Relaxed structures from a DFT study of the reaction C (second layer) + Si (top layer) → C (top layer) + Si (second layer) (direct exchange between the top two layers; the two bonded atoms swap places directly, with no adatom or vacancy to help) on clean Si(001)-2×1, strained by −1.5% in its plane

They can include metastable forms and reference structures, such as a clean host or a free molecule. Learned potentials proposed many of the starting structures, and made any amorphous part.

A slab (CH32Si111), relaxed in r2SCAN+rVV10 with the first 64 atoms held:
144
Lattice="15.1441 0 0 0 15.1441 0 0 0 22.5" pbc="T T F"
H 1.893 0.771 6
H 5.679 0.771 6
H 9.465 0.771 6
H 13.251 0.771 6
H 1.893 3.015 6
H 5.679 3.015 6
H 9.465 3.015 6
H 13.251 3.015 6
H 1.893 4.557 6
H 5.679 4.557 6
H 9.465 4.557 6
H 13.251 4.557 6
H 1.893 6.801 6
H 5.679 6.801 6
H 9.465 6.801 6
H 13.251 6.801 6
H 1.893 8.343 6
H 5.679 8.343 6
H 9.465 8.343 6
H 13.251 8.343 6
H 1.893 10.587 6
H 5.679 10.587 6
H 9.465 10.587 6
H 13.251 10.587 6
H 1.893 12.129 6
H 5.679 12.129 6
H 9.465 12.129 6
H 13.251 12.129 6
H 1.893 14.373 6
H 5.679 14.373 6
H 9.465 14.373 6
H 13.251 14.373 6
Si 1.893 1.893 6.98
Si 5.679 1.893 6.98
Si 9.465 1.893 6.98
Si 13.251 1.893 6.98
Si 1.893 5.679 6.98
Si 5.679 5.679 6.98
Si 9.465 5.679 6.98
Si 13.251 5.679 6.98
Si 1.893 9.465 6.98
Si 5.679 9.465 6.98
Si 9.465 9.465 6.98
Si 13.251 9.465 6.98
Si 1.893 13.251 6.98
Si 5.679 13.251 6.98
Si 9.465 13.251 6.98
Si 13.251 13.251 6.98
Si 0 1.893 8.354
Si 3.786 1.893 8.354
Si 7.572 1.893 8.354
Si 11.358 1.893 8.354
Si 0 5.679 8.354
Si 3.786 5.679 8.354
Si 7.572 5.679 8.354
Si 11.358 5.679 8.354
Si 0 9.465 8.354
Si 3.786 9.465 8.354
Si 7.572 9.465 8.354
Si 11.358 9.465 8.354
Si 0 13.251 8.354
Si 3.786 13.251 8.354
Si 7.572 13.251 8.354
Si 11.358 13.251 8.354
Si 11.361 0.006 9.735
Si 15.062 0.001 9.731
Si 0.003 3.788 9.728
Si 3.868 3.793 9.727
Si 7.565 3.781 9.711
Si 11.425 3.794 9.729
Si 3.828 7.556 9.74
Si 7.503 7.582 9.706
Si 11.363 7.567 9.74
Si 15.094 7.57 9.728
Si 3.841 11.358 9.718
Si 7.555 11.361 9.721
Si 11.425 11.358 9.725
Si 15.118 11.357 9.729
Si 3.786 15.138 9.718
Si 7.501 15.142 9.721
Si 9.417 0.046 11.012
Si 1.947 3.788 11.008
Si 9.487 3.861 11
Si 1.885 7.552 11.006
Si 9.402 7.627 11.006
Si 1.915 11.353 10.999
Si 9.494 11.404 10.993
Si 1.85 15.135 10.999
Si 13.203 0.011 11.216
Si 5.739 3.787 11.19
Si 13.294 3.78 11.183
Si 5.693 7.521 11.214
Si 13.228 7.577 11.188
Si 5.701 11.35 11.173
Si 13.273 11.353 11.209
Si 5.634 15.11 11.171
Si 1.878 1.885 12.338
Si 9.427 1.963 12.344
Si 1.894 9.455 12.334
Si 1.88 13.243 12.35
Si 9.457 13.292 12.346
Si 2.009 5.671 12.375
Si 9.312 5.757 12.377
Si 9.451 9.528 12.354
Si 5.641 1.862 12.556
Si 13.223 1.917 12.641
Si 13.283 5.675 12.582
Si 5.665 9.451 12.569
Si 13.244 9.452 12.635
Si 5.668 13.226 12.606
Si 13.233 13.251 12.626
Si 6 5.633 12.664
C 7.755 5.585 13.555
Si 11.246 5.592 13.809
Si 0.093 1.788 13.895
Si 7.586 1.808 13.859
Si 3.681 1.976 13.867
Si 11.199 2.058 13.898
Si 3.893 5.551 13.911
Si 0.151 5.785 13.883
Si 7.614 9.185 13.856
Si 0.112 9.337 13.888
Si 3.693 9.559 13.861
Si 11.24 9.587 13.911
Si 3.682 13.113 13.888
Si 11.238 13.143 13.902
Si 7.666 13.268 13.869
Si 0.085 13.358 13.898
Si 8.393 3.957 14.317
Si 10.356 0.021 14.621
Si 1.029 3.783 14.627
Si 2.882 7.524 14.611
Si 10.324 7.541 14.552
Si 8.533 11.186 14.633
Si 0.988 11.35 14.627
Si 2.791 15.12 14.623
Si 8.018 7.073 14.936
Si 10.54 3.894 15.302
Si 8.136 15.135 15.329
Si 0.577 -0.001 15.387
Si 3.256 3.766 15.364
Si 0.658 7.557 15.379
Si 3.206 11.328 15.38
Si 10.748 11.352 15.408

A slab (CH32Si111), relaxed in r2SCAN+rVV10 with the first 64 atoms held:
144
Lattice="15.1441 0 0 0 15.1441 0 0 0 22.5" pbc="T T F"
H 1.893 0.771 6
H 5.679 0.771 6
H 9.465 0.771 6
H 13.251 0.771 6
H 1.893 3.015 6
H 5.679 3.015 6
H 9.465 3.015 6
H 13.251 3.015 6
H 1.893 4.557 6
H 5.679 4.557 6
H 9.465 4.557 6
H 13.251 4.557 6
H 1.893 6.801 6
H 5.679 6.801 6
H 9.465 6.801 6
H 13.251 6.801 6
H 1.893 8.343 6
H 5.679 8.343 6
H 9.465 8.343 6
H 13.251 8.343 6
H 1.893 10.587 6
H 5.679 10.587 6
H 9.465 10.587 6
H 13.251 10.587 6
H 1.893 12.129 6
H 5.679 12.129 6
H 9.465 12.129 6
H 13.251 12.129 6
H 1.893 14.373 6
H 5.679 14.373 6
H 9.465 14.373 6
H 13.251 14.373 6
Si 1.893 1.893 6.98
Si 5.679 1.893 6.98
Si 9.465 1.893 6.98
Si 13.251 1.893 6.98
Si 1.893 5.679 6.98
Si 5.679 5.679 6.98
Si 9.465 5.679 6.98
Si 13.251 5.679 6.98
Si 1.893 9.465 6.98
Si 5.679 9.465 6.98
Si 9.465 9.465 6.98
Si 13.251 9.465 6.98
Si 1.893 13.251 6.98
Si 5.679 13.251 6.98
Si 9.465 13.251 6.98
Si 13.251 13.251 6.98
Si 0 1.893 8.354
Si 3.786 1.893 8.354
Si 7.572 1.893 8.354
Si 11.358 1.893 8.354
Si 0 5.679 8.354
Si 3.786 5.679 8.354
Si 7.572 5.679 8.354
Si 11.358 5.679 8.354
Si 0 9.465 8.354
Si 3.786 9.465 8.354
Si 7.572 9.465 8.354
Si 11.358 9.465 8.354
Si 0 13.251 8.354
Si 3.786 13.251 8.354
Si 7.572 13.251 8.354
Si 11.358 13.251 8.354
Si 3.852 0 9.729
Si 7.561 0 9.734
Si 11.411 0 9.737
Si 15.12 0 9.733
Si 3.821 3.791 9.737
Si 7.506 3.782 9.723
Si 11.384 3.779 9.718
Si 15.087 3.785 9.727
Si 3.837 7.572 9.715
Si 7.54 7.572 9.713
Si 11.415 7.572 9.71
Si 15.127 7.572 9.727
Si 3.821 11.353 9.737
Si 7.506 11.362 9.723
Si 11.384 11.365 9.718
Si 15.086 11.359 9.727
Si 1.919 0 11.002
Si 9.489 0.001 11.035
Si 9.444 3.736 10.977
Si 1.873 3.787 11.001
Si 1.919 7.572 11.007
Si 9.486 7.573 10.966
Si 1.873 11.358 11.001
Si 9.443 11.41 10.978
Si 5.713 0 11.202
Si 13.269 0 11.21
Si 5.671 3.809 11.224
Si 13.223 3.778 11.194
Si 5.684 7.572 11.174
Si 13.268 7.572 11.181
Si 5.67 11.335 11.224
Si 13.223 11.366 11.194
Si 1.89 1.894 12.346
Si 9.416 5.649 12.255
Si 9.417 9.498 12.256
Si 1.89 13.25 12.347
Si 9.452 1.893 12.386
Si 1.895 5.676 12.352
Si 1.895 9.468 12.351
Si 9.452 13.254 12.385
Si 5.681 1.899 12.62
Si 13.237 1.896 12.635
Si 5.712 5.723 12.642
Si 13.263 5.684 12.599
Si 5.713 9.421 12.64
Si 13.263 9.459 12.599
Si 5.681 13.245 12.621
Si 13.238 13.247 12.637
Si 11.224 5.647 13.795
Si 11.224 9.496 13.798
Si 3.686 1.786 13.888
Si 11.25 1.769 13.938
Si 0.097 2.005 13.893
Si 7.65 2.05 13.927
Si 0.097 5.56 13.895
Si 3.698 5.802 13.893
Si 7.752 5.864 13.874
Si 3.698 9.346 13.891
Si 7.752 9.279 13.874
Si 0.097 9.58 13.893
Si 0.097 13.134 13.895
Si 7.65 13.092 13.928
Si 3.686 13.363 13.89
Si 11.249 13.374 13.937
C 8.356 7.572 14.404
Si 10.135 7.571 14.485
Si 10.261 3.728 14.648
Si 2.804 3.796 14.629
Si 0.981 7.57 14.63
Si 2.805 11.352 14.629
Si 10.259 11.416 14.649
Si 0.989 15.142 14.631
Si 8.527 -0.001 14.668
Si 8.073 3.947 15.338
Si 8.07 11.195 15.34
Si 3.203 0.003 15.386
Si 10.747 -0.001 15.419
Si 0.587 3.783 15.395
Si 3.188 7.575 15.39
Si 0.588 11.356 15.395

A slab (CH32Si111), relaxed in r2SCAN+rVV10 with the first 64 atoms held:
144
Lattice="15.1441 0 0 0 15.1441 0 0 0 22.5" pbc="T T F"
H 1.893 0.771 6
H 5.679 0.771 6
H 9.465 0.771 6
H 13.251 0.771 6
H 1.893 3.015 6
H 5.679 3.015 6
H 9.465 3.015 6
H 13.251 3.015 6
H 1.893 4.557 6
H 5.679 4.557 6
H 9.465 4.557 6
H 13.251 4.557 6
H 1.893 6.801 6
H 5.679 6.801 6
H 9.465 6.801 6
H 13.251 6.801 6
H 1.893 8.343 6
H 5.679 8.343 6
H 9.465 8.343 6
H 13.251 8.343 6
H 1.893 10.587 6
H 5.679 10.587 6
H 9.465 10.587 6
H 13.251 10.587 6
H 1.893 12.129 6
H 5.679 12.129 6
H 9.465 12.129 6
H 13.251 12.129 6
H 1.893 14.373 6
H 5.679 14.373 6
H 9.465 14.373 6
H 13.251 14.373 6
Si 1.893 1.893 6.98
Si 5.679 1.893 6.98
Si 9.465 1.893 6.98
Si 13.251 1.893 6.98
Si 1.893 5.679 6.98
Si 5.679 5.679 6.98
Si 9.465 5.679 6.98
Si 13.251 5.679 6.98
Si 1.893 9.465 6.98
Si 5.679 9.465 6.98
Si 9.465 9.465 6.98
Si 13.251 9.465 6.98
Si 1.893 13.251 6.98
Si 5.679 13.251 6.98
Si 9.465 13.251 6.98
Si 13.251 13.251 6.98
Si 0 1.893 8.354
Si 3.786 1.893 8.354
Si 7.572 1.893 8.354
Si 11.358 1.893 8.354
Si 0 5.679 8.354
Si 3.786 5.679 8.354
Si 7.572 5.679 8.354
Si 11.358 5.679 8.354
Si 0 9.465 8.354
Si 3.786 9.465 8.354
Si 7.572 9.465 8.354
Si 11.358 9.465 8.354
Si 0 13.251 8.354
Si 3.786 13.251 8.354
Si 7.572 13.251 8.354
Si 11.358 13.251 8.354
Si 3.841 0 9.718
Si 11.425 0 9.725
Si 15.118 0.001 9.729
Si 3.828 3.802 9.739
Si 7.503 3.776 9.707
Si 11.363 3.791 9.741
Si 15.093 3.789 9.728
Si 0.003 7.57 9.728
Si 3.867 7.565 9.727
Si 7.565 7.577 9.711
Si 11.426 7.564 9.729
Si 3.786 11.364 9.719
Si 7.501 11.36 9.721
Si 11.362 11.352 9.736
Si 15.061 11.357 9.731
Si 7.555 15.142 9.72
Si 1.915 0.006 10.998
Si 9.402 3.727 11.007
Si 1.885 3.806 11.006
Si 9.488 7.494 11.001
Si 1.946 7.571 11.009
Si 9.417 11.309 11.012
Si 1.85 11.368 11
Si 9.494 15.095 10.992
Si 5.702 0.009 11.173
Si 13.273 0.005 11.209
Si 5.693 3.838 11.214
Si 13.228 3.781 11.188
Si 5.738 7.572 11.189
Si 13.295 7.579 11.184
Si 13.203 11.348 11.216
Si 5.634 11.392 11.171
Si 1.894 1.904 12.334
Si 9.427 9.393 12.344
Si 1.88 9.473 12.34
Si 9.456 13.207 12.345
Si 1.882 13.26 12.349
Si 9.452 1.825 12.355
Si 9.312 5.598 12.378
Si 2.008 5.687 12.375
Si 5.665 1.908 12.568
Si 13.244 1.906 12.634
Si 13.283 5.684 12.583
Si 13.224 9.442 12.641
Si 5.64 9.496 12.555
Si 5.668 13.277 12.605
Si 13.233 13.252 12.628
Si 5.999 5.726 12.664
C 7.755 5.775 13.555
Si 11.247 5.771 13.811
Si 3.694 1.801 13.861
Si 11.241 1.775 13.911
Si 0.112 2.019 13.888
Si 7.612 2.172 13.857
Si 0.152 5.57 13.884
Si 3.892 5.81 13.91
Si 11.2 9.305 13.897
Si 3.683 9.384 13.868
Si 0.094 9.567 13.896
Si 7.585 9.551 13.859
Si 0.087 13.142 13.899
Si 7.666 13.234 13.868
Si 3.683 13.391 13.888
Si 11.236 13.364 13.902
Si 8.391 7.402 14.318
Si 0.994 0.005 14.622
Si 8.53 0.173 14.632
Si 2.881 3.836 14.61
Si 10.329 3.822 14.554
Si 1.032 7.572 14.626
Si 10.351 11.342 14.618
Si 2.797 11.384 14.628
Si 8.021 4.285 14.93
Si 10.539 7.469 15.301
Si 8.134 11.368 15.33
Si 3.21 0.032 15.381
Si 10.745 0.01 15.408
Si 0.659 3.799 15.381
Si 3.258 7.593 15.366
Si 0.582 11.357 15.387

A slab (CH32Si111), relaxed in r2SCAN+rVV10 with the first 64 atoms held:
144
Lattice="15.1441 0 0 0 15.1441 0 0 0 22.5" pbc="T T F"
H 1.893 0.771 6
H 5.679 0.771 6
H 9.465 0.771 6
H 13.251 0.771 6
H 1.893 3.015 6
H 5.679 3.015 6
H 9.465 3.015 6
H 13.251 3.015 6
H 1.893 4.557 6
H 5.679 4.557 6
H 9.465 4.557 6
H 13.251 4.557 6
H 1.893 6.801 6
H 5.679 6.801 6
H 9.465 6.801 6
H 13.251 6.801 6
H 1.893 8.343 6
H 5.679 8.343 6
H 9.465 8.343 6
H 13.251 8.343 6
H 1.893 10.587 6
H 5.679 10.587 6
H 9.465 10.587 6
H 13.251 10.587 6
H 1.893 12.129 6
H 5.679 12.129 6
H 9.465 12.129 6
H 13.251 12.129 6
H 1.893 14.373 6
H 5.679 14.373 6
H 9.465 14.373 6
H 13.251 14.373 6
Si 1.893 1.893 6.98
Si 5.679 1.893 6.98
Si 9.465 1.893 6.98
Si 13.251 1.893 6.98
Si 1.893 5.679 6.98
Si 5.679 5.679 6.98
Si 9.465 5.679 6.98
Si 13.251 5.679 6.98
Si 1.893 9.465 6.98
Si 5.679 9.465 6.98
Si 9.465 9.465 6.98
Si 13.251 9.465 6.98
Si 1.893 13.251 6.98
Si 5.679 13.251 6.98
Si 9.465 13.251 6.98
Si 13.251 13.251 6.98
Si 0 1.893 8.354
Si 3.786 1.893 8.354
Si 7.572 1.893 8.354
Si 11.358 1.893 8.354
Si 0 5.679 8.354
Si 3.786 5.679 8.354
Si 7.572 5.679 8.354
Si 11.358 5.679 8.354
Si 0 9.465 8.354
Si 3.786 9.465 8.354
Si 7.572 9.465 8.354
Si 11.358 9.465 8.354
Si 0 13.251 8.354
Si 3.786 13.251 8.354
Si 7.572 13.251 8.354
Si 11.358 13.251 8.354
Si 3.859 0.006 9.735
Si 15.125 0.003 9.732
Si 3.789 3.786 9.721
Si 7.507 3.786 9.72
Si 11.369 3.786 9.724
Si 15.07 3.786 9.729
Si 3.859 7.566 9.735
Si 7.542 7.576 9.715
Si 11.437 7.575 9.716
Si 15.126 7.569 9.732
Si 3.811 11.358 9.73
Si 7.517 11.358 9.731
Si 11.374 11.358 9.731
Si 15.082 11.358 9.727
Si 7.542 15.14 9.715
Si 11.437 15.141 9.716
Si 9.492 15.093 10.95
Si 1.924 0.002 11.003
Si 1.855 3.787 11.005
Si 9.43 3.783 10.999
Si 1.924 7.57 11.004
Si 9.492 7.621 10.951
Si 1.869 11.359 11.001
Si 9.441 11.357 11.022
Si 5.722 0.018 11.216
Si 13.278 0.008 11.209
Si 5.639 3.786 11.175
Si 13.209 3.786 11.203
Si 5.722 7.555 11.216
Si 13.278 7.563 11.209
Si 5.662 11.358 11.203
Si 13.222 11.358 11.199
Si 9.479 1.828 12.273
Si 9.479 5.74 12.27
Si 1.897 9.466 12.346
Si 1.898 13.252 12.348
Si 1.892 1.894 12.351
Si 1.891 5.679 12.353
Si 9.473 9.461 12.353
Si 9.473 13.253 12.351
Si 5.702 1.934 12.635
Si 13.227 1.903 12.64
Si 5.702 5.639 12.635
Si 13.227 5.668 12.642
Si 5.689 9.457 12.62
Si 13.25 9.462 12.62
Si 5.689 13.26 12.621
Si 13.249 13.254 12.621
Si 3.694 1.792 13.893
Si 11.2 1.758 13.889
Si 0.091 2.005 13.897
Si 7.736 2.155 13.867
Si 7.737 5.418 13.864
Si 0.09 5.562 13.9
Si 3.694 5.785 13.894
Si 11.199 5.814 13.888
Si 11.26 9.34 13.899
Si 3.694 9.354 13.889
Si 7.685 9.505 13.892
Si 0.102 9.574 13.889
Si 0.101 13.137 13.891
Si 7.687 13.214 13.89
Si 3.695 13.368 13.891
Si 11.259 13.379 13.899
C 8.415 3.787 14.444
Si 10.214 3.786 14.51
Si 0.992 0 14.629
Si 2.787 3.788 14.637
Si 0.991 7.567 14.631
Si 2.805 11.361 14.631
Si 10.383 11.36 14.619
Si 8.569 0.112 14.692
Si 8.568 7.463 14.691
Si 8.171 11.36 15.344
Si 3.209 0.006 15.386
Si 10.793 0.004 15.428
Si 0.576 3.783 15.399
Si 3.208 7.572 15.386
Si 10.792 7.57 15.425
Si 0.589 11.356 15.387
